Relaxed point defects in Zn2GeTe4 (I-4)

Each is one defect in a periodic cell, named by the atoms that it adds and removes. Nearby atoms may have rearranged, and its site needn't be the most stable one. Unless it was free, the lattice is the bulk crystal's, which may come from another functional.

One Te vacancy (Ge8Te31Zn16, charge +2), relaxed in r2SCAN+rVV10:
55
Lattice="-11.8175 0 0 0 -11.8175 0 -5.9088 -5.9088 11.8703" pbc="T T T"
Ge -8.882 -8.871 0
Ge -2.948 -8.884 0.019
Zn -5.911 -5.897 0.026
Ge -3.006 -2.95 0.028
Zn -11.759 -5.885 0.051
Te -10.179 -10.484 1.599
Te -4.267 -10.454 1.633
Te -7.537 -7.303 1.589
Te -1.639 -7.266 1.586
Te -4.283 -4.554 1.636
Te -10.107 -4.514 1.63
Te -7.513 -1.37 1.583
Te -1.619 -1.377 1.573
Zn -11.838 -8.898 2.83
Zn -5.93 -8.88 2.941
Zn -11.87 -3.016 2.877
Zn -5.925 -2.961 2.942
Te -10.362 -7.206 4.247
Te -10.341 -13.145 4.328
Te -7.529 -10.498 4.332
Te -13.493 -10.399 4.296
Te -4.407 -7.229 4.346
Te -13.419 -4.555 4.341
Te -4.378 -13.145 4.35
Te -7.495 -4.544 4.352
Zn -8.49 -8.421 5.557
Ge -12.138 -11.994 5.722
Ge -11.856 -5.903 5.938
Zn -8.95 -2.969 5.929
Zn -2.992 -2.955 5.923
Ge -5.92 -11.793 5.957
Zn -3.045 -8.805 5.981
Ge -5.89 -5.821 5.964
Te -7.246 -13.444 7.482
Te -13.061 -7.595 7.512
Te -10.526 -4.347 7.543
Te -13.153 -13.404 7.591
Te -4.614 -10.232 7.569
Te -7.21 -7.429 7.562
Te -4.481 -4.353 7.589
Zn -14.817 -11.816 8.922
Zn -14.643 -5.968 8.883
Zn -8.905 -5.902 8.911
Zn -8.464 -12.098 9.317
Te -13.184 -10.232 10.244
Te -10.452 -7.553 10.245
Te -16.284 -7.496 10.25
Te -13.184 -16.073 10.274
Te -7.312 -16.119 10.27
Te -16.368 -13.424 10.297
Te -10.43 -13.427 10.289
Te -7.24 -10.109 10.322
Ge -14.734 -8.852 11.846
Zn -5.893 -5.926 11.84
Zn -11.789 -5.927 11.851

One Zn vacancy (Ge8Te32Zn15, charge -2), relaxed in r2SCAN+rVV10:
55
Lattice="-11.8175 0 0 0 -11.8175 0 -5.9088 -5.9088 11.8703" pbc="T T T"
Ge -8.884 -8.882 0.08
Ge -2.954 -2.935 0.081
Te -10.187 -10.471 1.585
Te -4.273 -10.428 1.579
Te -7.511 -7.262 1.6
Te -1.613 -7.316 1.562
Te -4.301 -4.578 1.607
Te -10.186 -4.51 1.574
Te -7.519 -1.407 1.558
Te -1.621 -1.351 1.556
Zn -11.753 -8.877 2.89
Zn -5.934 -8.889 2.927
Zn -11.881 -2.943 2.874
Zn -5.876 -2.941 2.932
Te -10.292 -13.195 4.34
Te -4.336 -13.122 4.322
Te -7.512 -10.498 4.297
Te -13.362 -10.432 4.331
Te -4.378 -7.28 4.35
Te -10.275 -7.221 4.341
Te -13.378 -4.57 4.326
Te -7.459 -4.525 4.344
Ge -11.827 -11.816 5.926
Ge -5.932 -11.813 5.947
Zn -8.862 -8.862 5.892
Ge -5.92 -5.906 5.943
Zn -2.956 -2.95 5.896
Zn -8.864 -14.766 5.969
Zn -14.777 -8.87 5.963
Ge -11.835 -5.902 5.95
Te -13.165 -13.39 7.529
Te -10.445 -10.275 7.516
Te -7.259 -7.487 7.532
Te -10.476 -4.355 7.549
Te -4.535 -4.363 7.523
Te -7.211 -13.446 7.583
Te -4.591 -10.229 7.563
Te -13.138 -7.497 7.553
Zn -8.851 -11.863 8.911
Zn -14.775 -11.802 8.908
Zn -14.794 -5.978 8.955
Zn -8.833 -5.879 8.951
Te -13.245 -16.102 10.292
Te -7.264 -16.141 10.31
Te -16.31 -13.428 10.296
Te -10.464 -13.411 10.28
Te -13.191 -10.211 10.276
Te -7.344 -10.195 10.294
Te -16.391 -7.463 10.335
Te -10.41 -7.529 10.287
Ge -8.841 -14.795 11.793
Ge -14.815 -8.83 11.788
Zn -11.824 -11.812 11.868
Zn -5.903 -11.809 11.857
Zn -11.809 -5.903 11.854

One interstitial Te atom (Ge8Te33Zn16, charge -2), loosely relaxed in r2SCAN+rVV10:
57
Lattice="-11.8175 0 0 0 -11.8175 0 -5.9088 -5.9088 11.8703" pbc="T T T"
Zn -5.897 -11.707 0.026
Ge -8.984 -8.847 0.001
Ge -8.657 -3.06 0.078
Ge -2.721 -8.99 0.153
Te -7.579 -7.272 1.499
Te -1.269 -1.023 1.471
Te -10.245 -10.4 1.601
Te -7.514 -1.192 1.627
Te -4.377 -10.468 1.717
Te -1.537 -7.119 1.679
Te -5.398 -5.025 1.685
Te -10.248 -4.551 1.659
Te -3.034 -3.781 1.975
Zn -5.92 -8.77 2.942
Zn -11.729 -2.82 2.908
Zn -11.851 -8.799 2.981
Zn -6.261 -2.918 3.097
Te -4.328 -13.372 4.259
Te -7.462 -10.424 4.285
Te -10.233 -13.09 4.443
Te -13.417 -10.438 4.352
Te -10.14 -7.399 4.396
Te -4.348 -7.206 4.412
Te -13.131 -4.575 4.448
Te -7.707 -4.527 4.588
Ge -5.831 -11.829 5.807
Zn -14.716 -3.062 5.935
Ge -11.858 -11.77 5.986
Zn -8.772 -8.971 6.021
Zn -14.75 -8.809 5.958
Ge -11.608 -5.971 6.023
Ge -5.956 -5.89 6.007
Zn -8.941 -14.669 6.169
Te -4.552 -10.225 7.443
Te -13.166 -13.419 7.536
Te -7.161 -13.309 7.543
Te -10.461 -10.251 7.601
Te -13.058 -7.494 7.557
Te -7.215 -7.521 7.612
Te -4.524 -4.355 7.57
Te -10.519 -4.326 7.701
Zn -14.863 -11.856 8.787
Zn -8.817 -11.798 8.92
Zn -14.696 -5.931 8.881
Zn -8.828 -5.911 8.923
Te -13.199 -10.321 10.036
Te -7.149 -16.171 10.124
Te -10.165 -13.604 10.23
Te -16.422 -13.392 10.245
Te -7.217 -10.125 10.182
Te -16.129 -7.647 10.228
Te -13.257 -16.041 10.292
Te -10.468 -7.452 10.283
Zn -11.998 -12.2 11.353
Zn -17.39 -5.845 11.594
Ge -8.542 -8.455 11.689
Zn -17.724 -11.731 11.869

One interstitial Te atom (Ge8Te33Zn16, charge -1, atomic moments summing to 0.6 μB), loosely relaxed in r2SCAN+rVV10:
57
Lattice="-11.8175 0 0 0 -11.8175 0 -5.9088 -5.9088 11.8703" pbc="T T T"
Zn -5.885 -11.733 0.032
Ge -8.955 -8.858 0.028
Ge -2.827 -8.912 0.047
Zn -11.827 -5.846 0.029
Te -1.209 -1.059 1.504
Te -10.23 -10.396 1.636
Te -7.541 -7.324 1.559
Te -1.625 -7.175 1.643
Te -10.156 -4.542 1.609
Te -7.574 -1.276 1.561
Te -4.269 -10.47 1.659
Te -5.335 -5.083 1.761
Te -3.027 -3.722 1.986
Zn -11.671 -2.872 2.943
Zn -11.895 -8.823 2.972
Zn -5.842 -8.827 2.963
Zn -6.293 -2.968 3.069
Te -4.369 -13.355 4.22
Te -7.407 -10.472 4.291
Te -10.181 -7.368 4.342
Te -13.436 -10.455 4.363
Te -13.124 -4.598 4.44
Te -10.202 -13.101 4.459
Te -4.316 -7.242 4.457
Te -7.712 -4.547 4.604
Ge -5.815 -11.855 5.85
Zn -8.781 -8.949 5.938
Zn -14.715 -3.037 5.891
Ge -11.851 -11.779 5.972
Zn -14.731 -8.84 6.007
Ge -11.613 -5.979 6.037
Ge -5.941 -5.897 6.004
Zn -8.926 -14.679 6.19
Te -13.171 -13.413 7.527
Te -4.549 -10.247 7.482
Te -4.525 -4.323 7.545
Te -7.157 -13.318 7.58
Te -10.458 -10.227 7.554
Te -13.05 -7.491 7.59
Te -7.234 -7.525 7.583
Te -10.523 -4.332 7.704
Zn -14.841 -11.854 8.837
Zn -8.818 -11.764 8.886
Zn -14.686 -5.884 8.852
Zn -8.824 -5.908 8.916
Te -13.217 -10.258 10.107
Te -7.196 -16.125 10.17
Te -10.264 -13.535 10.167
Te -7.211 -10.149 10.198
Te -16.22 -7.564 10.155
Te -13.241 -16.05 10.313
Te -16.395 -13.402 10.283
Te -10.451 -7.459 10.28
Zn -12.022 -12.137 11.434
Zn -17.404 -17.598 11.633
Ge -8.513 -8.444 11.68
Ge -14.692 -8.897 11.842

One interstitial Zn atom (Ge8Te32Zn17, charge +2), relaxed in r2SCAN+rVV10:
57
Lattice="-11.8175 0 0 0 -11.8175 0 -5.9088 -5.9088 11.8703" pbc="T T T"
Zn 0 -11.809 0
Ge -8.869 -2.921 -0.001
Te -1.425 -7.404 1.478
Te -4.48 -4.425 1.47
Te -10.175 -10.482 1.615
Te -4.26 -10.47 1.624
Te -7.563 -7.293 1.586
Te -10.151 -4.534 1.608
Te -1.635 -1.373 1.611
Te -7.534 -1.34 1.582
Zn -5.983 -8.939 2.85
Zn -11.751 -2.901 2.867
Zn -2.951 -5.909 2.966
Zn -5.979 -2.858 3.047
Zn -11.741 -8.953 3.064
Te -10.245 -13.149 4.338
Te -7.5 -10.476 4.336
Te -10.243 -7.231 4.333
Te -7.482 -4.57 4.313
Te -4.355 -13.114 4.359
Te -13.381 -10.506 4.354
Te -4.446 -7.427 4.466
Te -13.291 -4.392 4.482
Zn -8.84 -8.852 5.94
Zn -8.865 -2.958 5.932
Zn -3.027 -14.662 6.043
Ge -11.795 -11.826 5.953
Ge -5.943 -11.799 5.954
Zn -14.693 -8.962 6.028
Ge -11.794 -5.987 5.991
Ge -5.938 -5.835 5.976
Te -7.235 -13.42 7.539
Te -10.472 -10.229 7.528
Te -7.212 -7.475 7.543
Te -10.489 -4.352 7.526
Te -13.108 -13.386 7.581
Te -4.594 -10.257 7.563
Te -13.141 -7.519 7.593
Te -4.572 -4.326 7.574
Zn -14.777 -11.828 8.886
Zn -8.864 -11.828 8.853
Zn -14.765 -5.912 8.92
Zn -8.859 -5.913 8.889
Te -16.335 -13.446 10.245
Te -10.44 -13.423 10.237
Te -13.25 -10.175 10.246
Te -7.306 -10.201 10.24
Te -13.208 -16.098 10.273
Te -7.321 -16.101 10.283
Te -16.355 -7.51 10.271
Te -10.421 -7.521 10.268
Ge -8.935 -14.8 11.839
Zn -11.931 -11.89 11.762
Zn -17.623 -11.729 11.779
Ge -8.812 -8.828 11.829
Ge -14.797 -14.795 11.868
Zn -11.806 -5.901 11.852

One interstitial Ge atom (Ge9Te32Zn16, charge +4), loosely relaxed in r2SCAN+rVV10:
57
Lattice="-11.8175 0 0 0 -11.8175 0 -5.9088 -5.9088 11.8703" pbc="T T T"
Te -1.385 -7.441 1.478
Te -4.533 -4.38 1.462
Te -10.19 -10.498 1.598
Te -4.255 -10.491 1.621
Te -7.593 -7.3 1.597
Te -10.128 -4.534 1.619
Te -1.646 -1.356 1.614
Te -7.515 -1.337 1.568
Zn -6 -8.969 2.787
Zn -11.731 -2.874 2.805
Ge -2.949 -5.905 2.929
Zn -6.028 -2.82 3.147
Zn -11.69 -8.991 3.151
Te -10.244 -13.172 4.34
Te -4.354 -13.076 4.347
Te -7.49 -10.447 4.348
Te -10.208 -7.228 4.337
Te -7.51 -4.583 4.314
Te -13.373 -10.536 4.351
Te -4.427 -7.436 4.476
Te -13.288 -4.396 4.493
Zn -8.878 -2.966 5.95
Ge -11.78 -11.84 5.957
Ge -5.952 -11.789 5.96
Zn -8.822 -8.852 5.969
Ge -11.766 -6.062 6.027
Ge -5.956 -5.774 6.005
Zn -3.086 -14.608 6.061
Zn -14.622 -9.016 6.064
Te -7.233 -13.425 7.535
Te -10.481 -10.223 7.526
Te -7.182 -7.465 7.549
Te -10.524 -4.355 7.529
Te -13.108 -13.397 7.576
Te -4.602 -10.237 7.559
Te -13.145 -7.535 7.634
Te -4.566 -4.303 7.598
Zn -8.858 -11.818 8.818
Zn -14.778 -11.823 8.885
Zn -14.771 -5.909 8.944
Zn -8.853 -5.904 8.879
Te -16.345 -13.452 10.246
Te -10.45 -13.403 10.211
Te -7.298 -10.21 10.229
Te -10.417 -7.532 10.245
Te -13.202 -16.093 10.267
Te -7.325 -16.082 10.278
Te -13.246 -10.172 10.253
Te -16.365 -7.519 10.266
Zn -11.991 -11.949 11.738
Ge -8.997 -14.826 11.801
Zn -17.571 -11.68 11.757
Ge -8.767 -8.794 11.793
Zn -11.801 -5.906 11.827
Zn -5.922 -5.905 11.849
Ge -14.799 -14.808 11.859
Ge -14.782 -8.822 11.866

One interstitial Ge atom (Ge9Te32Zn16, charge +2), loosely relaxed in r2SCAN+rVV10:
57
Lattice="-11.8175 0 0 0 -11.8175 0 -5.9088 -5.9088 11.8703" pbc="T T T"
Te -1.439 -7.497 1.488
Te -4.449 -4.424 1.458
Te -10.159 -10.477 1.565
Te -4.286 -10.467 1.599
Te -7.527 -7.298 1.568
Te -10.136 -4.544 1.608
Te -7.492 -1.364 1.583
Te -1.639 -1.367 1.591
Ge -1.745 -4.794 1.797
Zn -5.846 -8.815 2.941
Zn -11.656 -2.825 2.953
Zn -11.67 -8.979 3.097
Zn -5.94 -2.865 3.087
Te -10.154 -13.042 4.338
Te -13.368 -10.487 4.345
Te -7.438 -10.396 4.306
Te -10.207 -7.208 4.304
Te -4.265 -7.178 4.287
Te -7.454 -4.561 4.334
Te -4.33 -13.079 4.359
Te -13.283 -4.324 4.522
Zn -8.823 -14.745 5.919
Ge -11.784 -11.795 5.947
Ge -5.928 -11.748 5.936
Zn -8.821 -8.84 5.932
Zn -2.957 -8.849 5.9
Ge -5.873 -5.912 5.911
Ge -11.775 -5.969 5.952
Zn -3.08 -14.623 6.091
Te -7.199 -13.378 7.527
Te -10.463 -10.199 7.522
Te -4.587 -10.184 7.518
Te -13.15 -7.494 7.53
Te -7.208 -7.47 7.526
Te -10.498 -4.3 7.473
Te -13.099 -13.357 7.572
Te -4.609 -4.35 7.562
Zn -8.847 -11.801 8.831
Zn -14.755 -11.745 8.823
Zn -8.838 -5.847 8.803
Zn -14.771 -5.911 8.892
Te -10.468 -7.422 10.138
Te -13.204 -16.105 10.242
Te -7.299 -16.081 10.241
Te -16.267 -13.45 10.159
Te -10.432 -13.425 10.186
Te -13.221 -10.157 10.245
Te -7.32 -10.219 10.3
Te -16.344 -7.523 10.26
Zn -11.918 -11.909 11.729
Ge -8.927 -8.722 11.738
Zn -11.823 -17.701 11.834
Ge -14.764 -14.784 11.84
Ge -8.958 -14.83 11.792
Zn -17.555 -11.868 11.753
Zn -5.908 -5.897 11.833
Ge -14.764 -8.831 11.867

One interstitial Ge atom (Ge9Te32Zn16, charge +3, atomic moments summing to 0.7 μB), relaxed in r2SCAN+rVV10:
57
Lattice="-11.8175 0 0 0 -11.8175 0 -5.9088 -5.9088 11.8703" pbc="T T T"
Zn -0.011 -11.816 0.001
Te -1.322 -7.503 1.388
Te -4.566 -4.356 1.429
Te -10.169 -10.506 1.613
Te -4.256 -10.478 1.621
Te -7.58 -7.297 1.578
Te -10.137 -4.535 1.608
Te -1.651 -1.364 1.616
Te -7.531 -1.331 1.58
Zn -6.009 -8.965 2.805
Zn -11.722 -2.866 2.822
Ge -2.915 -5.916 2.933
Zn -11.699 -8.997 3.125
Zn -6.02 -2.82 3.125
Te -10.232 -13.145 4.339
Te -7.505 -10.466 4.341
Te -10.24 -7.221 4.336
Te -7.501 -4.579 4.318
Te -4.356 -13.084 4.365
Te -13.383 -10.524 4.358
Te -4.49 -7.474 4.515
Te -13.239 -4.306 4.548
Zn -8.838 -8.847 5.948
Zn -8.875 -2.959 5.941
Ge -11.785 -11.831 5.957
Ge -5.955 -11.785 5.964
Ge -11.779 -6.004 6.022
Ge -5.962 -5.811 6.004
Zn -3.074 -14.61 6.084
Zn -14.66 -8.998 6.063
Te -7.235 -13.423 7.537
Te -10.477 -10.221 7.527
Te -7.206 -7.484 7.549
Te -10.491 -4.347 7.543
Te -13.1 -13.384 7.591
Te -4.6 -10.251 7.577
Te -13.143 -7.521 7.614
Te -4.576 -4.319 7.593
Zn -8.86 -11.82 8.832
Zn -14.773 -11.825 8.887
Zn -14.77 -5.912 8.937
Zn -8.862 -5.925 8.878
Te -16.33 -13.457 10.225
Te -10.436 -13.42 10.216
Te -13.248 -10.17 10.243
Te -7.306 -10.199 10.232
Te -13.206 -16.095 10.268
Te -7.319 -16.123 10.259
Te -16.362 -7.514 10.277
Te -10.432 -7.523 10.253
Zn -11.964 -11.931 11.731
Zn -17.569 -11.695 11.734
Ge -8.954 -14.838 11.795
Ge -8.802 -8.808 11.808
Zn -11.807 -5.902 11.842
Ge -14.804 -14.809 11.862
Ge -14.773 -8.823 11.868

One interstitial Ge atom (Ge9Te32Zn16, charge +1, atomic moments summing to 0.6 μB), relaxed in r2SCAN+rVV10:
57
Lattice="-11.8175 0 0 0 -11.8175 0 -5.9088 -5.9088 11.8703" pbc="T T T"
Ge -8.828 -2.941 0.012
Te -1.443 -7.442 1.505
Te -4.426 -4.479 1.508
Te -10.17 -10.469 1.554
Te -4.342 -10.482 1.595
Te -7.544 -7.278 1.563
Te -10.203 -4.539 1.606
Te -7.481 -1.337 1.585
Te -1.646 -1.333 1.591
Ge -1.639 -4.765 1.858
Zn -5.861 -8.809 2.925
Zn -11.665 -2.756 2.948
Zn -5.92 -2.862 3.037
Zn -11.675 -8.938 3.065
Te -13.358 -10.466 4.331
Te -7.442 -10.399 4.297
Te -10.182 -7.228 4.325
Te -4.27 -7.187 4.282
Te -7.449 -4.539 4.326
Te -4.325 -13.096 4.357
Te -10.137 -13.03 4.35
Te -13.281 -4.295 4.526
Zn -8.82 -14.744 5.929
Ge -11.794 -11.795 5.946
Ge -5.927 -11.755 5.925
Zn -8.824 -8.873 5.944
Zn -2.954 -8.849 5.9
Ge -11.768 -5.966 5.941
Ge -5.884 -5.92 5.906
Zn -3.099 -14.629 6.094
Te -7.209 -13.365 7.537
Te -10.477 -10.206 7.533
Te -4.576 -10.194 7.512
Te -13.149 -7.49 7.525
Te -7.205 -7.498 7.52
Te -10.477 -4.323 7.481
Te -13.113 -13.368 7.56
Te -4.614 -4.36 7.562
Zn -14.752 -11.754 8.83
Zn -8.842 -5.899 8.812
Zn -8.859 -11.793 8.862
Zn -14.765 -5.907 8.896
Te -13.207 -16.088 10.232
Te -7.295 -16.121 10.195
Te -16.283 -13.453 10.152
Te -10.434 -13.425 10.19
Te -13.203 -10.178 10.229
Te -10.488 -7.44 10.154
Te -7.314 -10.198 10.287
Te -16.318 -7.521 10.27
Zn -17.588 -11.864 11.734
Zn -11.887 -11.894 11.737
Zn -11.835 -17.7 11.821
Ge -8.935 -14.853 11.801
Ge -14.771 -14.774 11.837
Ge -8.943 -8.751 11.773
Zn -5.917 -5.902 11.813

Te in place of one Zn atom (Ge8Te33Zn15, charge +2), relaxed in r2SCAN+rVV10:
56
Lattice="-11.8175 0 0 0 -11.8175 0 -5.9088 -5.9088 11.8703" pbc="T T T"
Te -9.983 -10.678 1.474
Te -4.285 -10.44 1.61
Te -7.523 -7.308 1.585
Te -1.757 -7.119 1.578
Te -4.263 -4.582 1.568
Te -10.166 -4.526 1.601
Te -7.5 -1.392 1.582
Te -1.627 -1.419 1.562
Zn -11.816 -2.966 2.944
Te -11.772 -8.929 2.981
Zn -5.91 -8.865 2.968
Zn -5.869 -2.982 3.006
Te -10.305 -13.138 4.342
Te -13.764 -10.759 4.345
Te -4.336 -13.172 4.401
Te -7.46 -10.462 4.362
Te -4.391 -7.221 4.356
Te -9.941 -6.887 4.417
Te -13.36 -4.552 4.363
Te -7.481 -4.516 4.39
Ge -11.911 -11.843 5.938
Zn -3.019 -8.853 5.937
Zn -8.888 -14.708 5.977
Ge -5.921 -11.799 5.981
Zn -8.811 -8.82 5.951
Ge -5.923 -5.894 5.985
Ge -11.776 -5.846 5.975
Zn -14.749 -2.986 5.99
Te -10.532 -10.206 7.448
Te -13.108 -7.529 7.477
Te -13.144 -13.423 7.601
Te -7.228 -13.391 7.57
Te -4.588 -10.234 7.573
Te -7.213 -7.478 7.602
Te -10.478 -4.285 7.598
Te -4.571 -4.334 7.565
Zn -8.911 -11.793 8.814
Zn -14.739 -5.941 8.835
Zn -14.789 -11.83 8.91
Zn -8.854 -5.888 8.92
Te -13.166 -16.125 10.217
Te -10.458 -13.396 10.239
Te -7.328 -10.214 10.232
Te -16.324 -7.539 10.217
Te -10.436 -7.526 10.243
Te -7.297 -16.07 10.309
Te -16.362 -13.453 10.288
Te -13.221 -10.191 10.252
Ge -14.705 -14.773 11.807
Ge -8.936 -14.761 11.846
Zn -11.851 -11.809 11.833
Zn -17.676 -11.747 11.828
Ge -14.78 -8.861 11.847
Ge -8.873 -8.878 11.827
Zn -5.952 -5.99 11.793
Zn -11.792 -5.916 11.84

Te in place of one Zn atom (Ge8Te33Zn15, charge +1, atomic moments summing to 0.6 μB), relaxed in r2SCAN+rVV10:
56
Lattice="-11.8175 0 0 0 -11.8175 0 -5.9088 -5.9088 11.8703" pbc="T T T"
Te -9.949 -10.695 1.42
Te -4.274 -10.413 1.588
Te -7.53 -7.301 1.568
Te -1.723 -7.163 1.565
Te -4.275 -4.572 1.577
Te -10.182 -4.543 1.571
Te -7.483 -1.429 1.577
Te -1.627 -1.41 1.566
Zn -11.803 -2.971 2.927
Zn -5.908 -8.86 2.953
Zn -5.874 -2.996 2.978
Te -11.49 -9.202 3.326
Te -10.32 -13.129 4.34
Te -4.4 -7.206 4.349
Te -13.361 -4.557 4.333
Te -4.367 -13.17 4.364
Te -13.75 -10.718 4.383
Te -7.47 -10.445 4.351
Te -9.95 -6.888 4.445
Te -7.488 -4.497 4.382
Zn -3.038 -8.822 5.95
Zn -14.757 -2.976 5.944
Zn -8.908 -14.706 5.971
Ge -11.938 -11.856 5.955
Ge -5.935 -11.806 5.959
Zn -8.804 -8.804 5.963
Ge -5.936 -5.878 5.978
Ge -11.792 -5.839 5.973
Te -10.541 -10.197 7.434
Te -13.117 -7.519 7.486
Te -4.569 -4.313 7.541
Te -13.165 -13.456 7.6
Te -7.251 -13.38 7.564
Te -4.601 -10.242 7.562
Te -7.191 -7.471 7.616
Te -10.488 -4.288 7.601
Zn -8.92 -11.765 8.818
Zn -14.747 -5.919 8.827
Zn -14.791 -11.835 8.891
Zn -8.852 -5.89 8.918
Te -13.173 -16.125 10.227
Te -10.45 -13.391 10.224
Te -13.219 -10.203 10.237
Te -7.344 -10.18 10.226
Te -16.316 -7.532 10.213
Te -10.443 -7.511 10.249
Te -7.307 -16.071 10.298
Te -16.378 -13.426 10.267
Ge -14.736 -14.754 11.788
Zn -11.832 -11.81 11.827
Zn -5.934 -11.781 11.839
Ge -14.774 -8.872 11.841
Ge -8.893 -8.871 11.841
Zn -5.958 -5.979 11.787
Ge -8.892 -14.704 11.858
Zn -11.794 -5.906 11.86

Zn in place of one Te atom (Ge8Te31Zn17, charge +2), relaxed in r2SCAN+rVV10:
56
Lattice="-11.8175 0 0 0 -11.8175 0 -5.9088 -5.9088 11.8703" pbc="T T T"
Zn -11.796 -5.901 0.048
Zn -5.924 -5.904 0.026
Ge -3.016 -2.929 0.029
Te -10.178 -10.479 1.61
Te -4.297 -10.436 1.594
Te -7.573 -7.279 1.59
Te -1.638 -7.274 1.607
Te -4.276 -4.557 1.63
Te -10.154 -4.511 1.62
Te -7.511 -1.369 1.578
Te -1.648 -1.348 1.594
Zn -11.867 -8.928 2.875
Zn -5.932 -8.837 2.91
Zn -11.887 -2.99 2.881
Zn -5.923 -2.967 2.932
Te -10.347 -13.174 4.313
Te -7.49 -10.506 4.332
Te -4.376 -7.258 4.35
Te -13.392 -4.588 4.332
Te -7.501 -4.567 4.329
Te -4.345 -13.174 4.354
Te -13.423 -10.467 4.377
Te -10.315 -7.365 4.395
Zn -8.618 -8.696 5.846
Ge -11.875 -11.834 5.938
Ge -5.878 -11.805 5.947
Ge -5.901 -5.861 5.928
Zn -14.745 -2.968 5.938
Zn -8.947 -2.975 5.87
Zn -2.998 -8.849 5.974
Ge -11.832 -5.916 5.957
Zn -9.937 -10.6 7.069
Te -7.347 -13.349 7.476
Te -13.098 -7.555 7.543
Te -10.494 -4.34 7.536
Te -13.128 -13.418 7.582
Te -4.589 -10.252 7.58
Te -7.168 -7.458 7.596
Te -4.554 -4.32 7.553
Zn -14.782 -11.857 8.903
Zn -14.719 -5.926 8.875
Zn -8.879 -5.916 8.883
Zn -8.683 -11.861 9.133
Te -13.19 -10.226 10.242
Te -10.453 -7.551 10.218
Te -13.217 -16.081 10.266
Te -7.314 -16.114 10.268
Te -16.382 -13.418 10.286
Te -10.447 -13.396 10.26
Te -7.263 -10.098 10.332
Te -16.307 -7.5 10.266
Zn -11.812 -5.917 11.827
Ge -14.807 -14.775 11.867
Ge -8.864 -14.762 11.866
Ge -14.741 -8.853 11.856
Zn -5.907 -5.912 11.861

Zn in place of one Te atom (Ge8Te31Zn17, charge +1, atomic moments summing to 0.6 μB), relaxed in r2SCAN+rVV10:
56
Lattice="-11.8175 0 0 0 -11.8175 0 -5.9088 -5.9088 11.8703" pbc="T T T"
Zn -11.774 -5.912 0.047
Zn -5.916 -5.908 -0.001
Ge -2.997 -2.941 0.023
Te -10.187 -10.475 1.609
Te -4.295 -10.436 1.559
Te -7.543 -7.297 1.58
Te -1.625 -7.273 1.602
Te -4.288 -4.556 1.621
Te -10.144 -4.517 1.626
Te -7.508 -1.37 1.581
Te -1.638 -1.373 1.599
Zn -11.877 -8.933 2.907
Zn -5.926 -8.871 2.927
Zn -11.845 -2.977 2.925
Zn -5.933 -2.978 2.942
Te -10.351 -13.15 4.335
Te -4.353 -13.178 4.329
Te -13.472 -10.48 4.321
Te -4.391 -7.253 4.343
Te -13.386 -4.602 4.317
Te -7.515 -4.567 4.343
Te -7.496 -10.505 4.352
Te -10.303 -7.402 4.434
Ge -5.887 -11.831 5.941
Zn -2.992 -8.862 5.935
Zn -8.627 -8.749 5.934
Ge -5.912 -5.867 5.936
Zn -14.738 -2.962 5.914
Zn -8.935 -2.941 5.889
Ge -11.874 -11.732 5.957
Ge -11.831 -5.92 5.952
Zn -10.012 -10.573 7.173
Te -13.153 -13.388 7.54
Te -7.297 -13.378 7.509
Te -13.102 -7.566 7.526
Te -10.504 -4.337 7.532
Te -4.528 -4.337 7.53
Te -4.596 -10.249 7.55
Te -7.173 -7.433 7.625
Zn -14.794 -11.848 8.887
Zn -14.713 -5.936 8.872
Zn -8.901 -5.9 8.908
Zn -8.695 -11.781 9.044
Te -10.424 -13.363 10.213
Te -13.204 -10.225 10.242
Te -10.451 -7.572 10.221
Te -13.208 -16.09 10.261
Te -7.318 -16.111 10.274
Te -16.37 -13.43 10.279
Te -7.234 -10.119 10.35
Te -16.304 -7.497 10.27
Ge -8.871 -14.738 11.849
Zn -11.817 -5.928 11.818
Ge -14.797 -14.785 11.865
Ge -14.747 -8.853 11.864
Zn -5.915 -5.914 11.868

Zn in place of one Ge atom (Ge7Te32Zn17, charge -2), relaxed in r2SCAN+rVV10:
56
Lattice="-11.8175 0 0 0 -11.8175 0 -5.9088 -5.9088 11.8703" pbc="T T T"
Zn -11.823 -11.821 0.032
Zn -5.911 -11.807 0
Ge -8.889 -8.877 0.013
Ge -2.98 -8.843 0.001
Ge -8.865 -2.965 0.007
Ge -2.959 -2.941 0.009
Te -10.197 -10.453 1.644
Te -4.285 -10.455 1.598
Te -7.504 -7.305 1.581
Te -1.614 -7.284 1.587
Te -10.189 -4.559 1.597
Te -4.289 -4.539 1.602
Te -7.512 -1.387 1.585
Te -1.609 -1.406 1.633
Zn -11.868 -8.886 3
Zn -5.899 -8.886 2.966
Zn -11.762 -2.955 3.011
Zn -5.913 -2.957 2.965
Te -10.262 -13.16 4.332
Te -4.357 -13.151 4.338
Te -13.379 -10.467 4.341
Te -7.486 -10.463 4.344
Te -10.27 -7.239 4.345
Te -13.394 -4.563 4.341
Te -4.355 -7.264 4.364
Te -7.474 -4.555 4.352
Zn -8.899 -14.721 5.887
Zn -11.822 -11.817 5.949
Ge -5.92 -11.811 5.94
Zn -14.729 -8.918 5.896
Ge -11.83 -5.902 5.944
Ge -5.916 -5.908 5.933
Zn -14.724 -14.728 5.971
Zn -8.902 -8.878 5.979
Te -13.146 -13.417 7.544
Te -7.242 -13.395 7.54
Te -10.47 -10.229 7.528
Te -4.576 -10.247 7.535
Te -13.142 -7.503 7.545
Te -7.223 -7.49 7.536
Te -10.485 -4.325 7.531
Te -4.564 -4.346 7.513
Zn -14.768 -11.893 8.829
Zn -8.872 -11.753 8.837
Zn -14.761 -5.914 8.877
Zn -8.877 -5.925 8.867
Te -10.424 -13.41 10.229
Te -13.249 -10.221 10.247
Te -13.223 -16.117 10.292
Te -7.331 -16.13 10.289
Te -16.355 -13.431 10.281
Te -7.298 -10.19 10.293
Te -16.336 -7.502 10.285
Te -10.437 -7.502 10.284
Zn -11.812 -11.813 11.834
Zn -5.909 -11.814 11.866
